Relaxed point defects in ScPd2In (Fm-3m)

Each is one defect in a periodic cell, named by the atoms that it adds and removes. Nearby atoms may have rearranged, and its site needn't be the most stable one. Unless it was free, the lattice is the bulk crystal's, which may come from another functional.

One Pd vacancy (In16Pd31Sc16), relaxed in r2SCAN:
63
Lattice="-6.5313 6.5313 -6.5313 6.5313 6.5313 -6.5313 6.5313 -6.5313 -6.5313" pbc="T T T"
Pd 4.914 4.914 -17.964
Sc 6.522 3.27 -16.319
Sc 3.27 6.522 -16.319
Pd 4.883 1.636 -14.68
Pd 1.636 4.883 -14.68
Pd 4.87 4.87 -14.667
In 6.54 3.271 -13.068
In 3.271 6.54 -13.068
Sc 6.522 6.522 -13.067
Sc 0.042 0.042 -13.021
In 3.251 0.014 -13.048
Sc 3.224 3.224 -13.021
In 0.014 3.251 -13.048
Pd 4.883 -1.617 -11.426
Pd 4.924 1.633 -11.43
Pd 8.164 1.633 -11.43
Pd 11.404 1.633 -11.43
Pd -1.617 4.883 -11.426
Pd 1.633 4.924 -11.43
Pd 4.883 4.883 -11.433
Pd 1.633 8.164 -11.43
Pd 1.633 11.404 -11.43
Sc 6.522 -3.257 -9.792
In 0.014 0.014 -9.811
Sc 3.224 0.042 -9.839
In 6.54 -0.005 -9.792
Sc 0.042 3.224 -9.839
In 3.251 3.251 -9.811
Sc 6.527 3.275 -9.788
In 9.788 3.271 -9.792
Sc -3.257 6.522 -9.792
In -0.005 6.54 -9.792
Sc 3.275 6.527 -9.788
In 6.526 6.526 -9.806
In 3.271 9.788 -9.792
Pd 1.636 -1.617 -8.18
Pd 4.87 -1.605 -8.192
Pd -1.617 1.636 -8.18
Pd 4.883 1.629 -8.18
Pd 8.164 1.633 -8.164
Pd -1.605 4.87 -8.192
Pd 1.629 4.883 -8.18
Pd 1.633 8.164 -8.164
Pd 4.914 -4.902 -8.149
Pd 1.633 1.633 -8.139
Pd -4.902 4.914 -8.149
Pd 4.926 4.926 -8.136
Sc 3.27 -3.257 -6.54
In 3.271 -0.005 -6.523
Sc 6.522 -0.005 -6.54
Sc -3.257 3.27 -6.54
In -0.005 3.271 -6.523
Sc 3.275 3.275 -6.536
In 6.526 3.257 -6.536
Sc -0.005 6.522 -6.54
In 3.257 6.526 -6.536
Pd 1.633 -1.633 -4.898
Pd -1.633 1.633 -4.898
Pd 1.633 1.633 -4.898
Pd 4.898 1.633 -4.898
Pd 1.633 4.898 -4.898
In 3.271 3.271 -3.274
Pd 1.633 1.633 -1.658
